Relaxed structures from a DFT study of the reaction NiCl* → Ni* + Cl* on Al/Ni-terminated NiAl(110) precovered with 7.5 Al(CH3) per nm²

They can include metastable forms and reference structures, such as a clean host or a free molecule. Learned potentials proposed many of the starting structures, and made any amorphous part.

A slab (Al39C7H21Ni32), relaxed in rev-vdW-DF2 with the first 32 atoms held:
99
Lattice="9.9787 0 0 -3.3262 9.408 0 0 0 25" pbc="T T F"
Ni 0 0 6
Al 2.495 0 6
Ni 4.989 0 6
Al 7.484 0 6
Al -0.832 2.352 6
Ni 1.663 2.352 6
Al 4.158 2.352 6
Ni 6.652 2.352 6
Ni -1.663 4.704 6
Al 0.832 4.704 6
Ni 3.326 4.704 6
Al 5.821 4.704 6
Al -2.495 7.056 6
Ni 0 7.056 6
Al 2.495 7.056 6
Ni 4.989 7.056 6
Al 0.832 1.176 8.037
Ni 3.326 1.176 8.037
Al 5.821 1.176 8.037
Ni 8.316 1.176 8.037
Ni 0 3.528 8.037
Al 2.495 3.528 8.037
Ni 4.989 3.528 8.037
Al 7.484 3.528 8.037
Al -0.832 5.88 8.037
Ni 1.663 5.88 8.037
Al 4.158 5.88 8.037
Ni 6.653 5.88 8.037
Ni -1.663 8.232 8.037
Al 0.832 8.232 8.037
Ni 3.326 8.232 8.037
Al 5.821 8.232 8.037
Al 2.487 -0.001 9.999
Ni 4.987 0.014 10.032
Ni 6.627 2.335 10.024
Ni 1.65 2.354 10.048
Al 4.15 2.381 10.05
Ni 4.977 7.074 10.035
Al 4.151 9.395 10.047
Al -0.824 2.367 10.063
Al 0.824 4.701 10.113
Ni 3.325 4.732 10.101
Al 5.827 4.715 10.121
Ni 0.025 7.049 10.061
Al 7.475 7.02 10.096
Al 2.506 7.082 10.073
Ni 6.652 9.392 10.051
Ni -1.662 4.723 10.155
Ni 8.328 1.129 11.991
Ni 3.26 1.168 11.958
Al 7.365 3.383 12.044
Ni -1.632 8.294 11.981
Al 5.789 1.149 12.081
Al 2.424 3.519 12.072
Al 4.231 5.908 12.084
Ni 1.776 5.981 12.146
Al 5.897 8.172 12.096
Al 0.808 8.314 12.089
Al 0.808 1.175 12.199
Ni -0.152 3.474 12.211
Ni 4.873 3.466 12.213
Al -0.676 5.958 12.155
Ni 3.403 8.286 12.2
Ni 6.855 5.798 12.418
Al 7.7 0.111 13.989
Al 3.965 2.137 13.97
Al 1.058 4.676 14.028
Al -2.199 7.311 14.039
Al 5.588 4.71 14.112
Al 2.439 7.213 14.052
Al 8.409 4.398 14.162
C 8.048 0.244 15.922
C 3.963 1.656 15.88
H 3.595 0.626 16.006
C 8.06 3.77 16.025
C 1.406 4.282 15.95
C 5.122 5.158 15.987
H 4.276 5.862 15.995
C 1.979 7.551 15.951
C -2.079 7.782 15.952
H 9.035 0.7 16.095
H 1.175 3.222 16.141
H 0.901 7.364 16.085
H -1.683 8.804 16.062
H 7.096 3.263 16.171
H 2.454 4.461 16.226
H 2.176 8.594 16.229
H 4.981 1.702 16.3
H 8.856 3.059 16.286
H 7.298 0.856 16.445
H 6.912 7.753 16.435
H 4.718 8.653 16.383
H 3.325 2.321 16.478
H 5.964 5.649 16.495
H -1.415 7.099 16.506
H 4.831 4.283 16.585
H 0.774 4.888 16.615
H 8.108 4.612 16.733
H 2.514 6.904 16.66
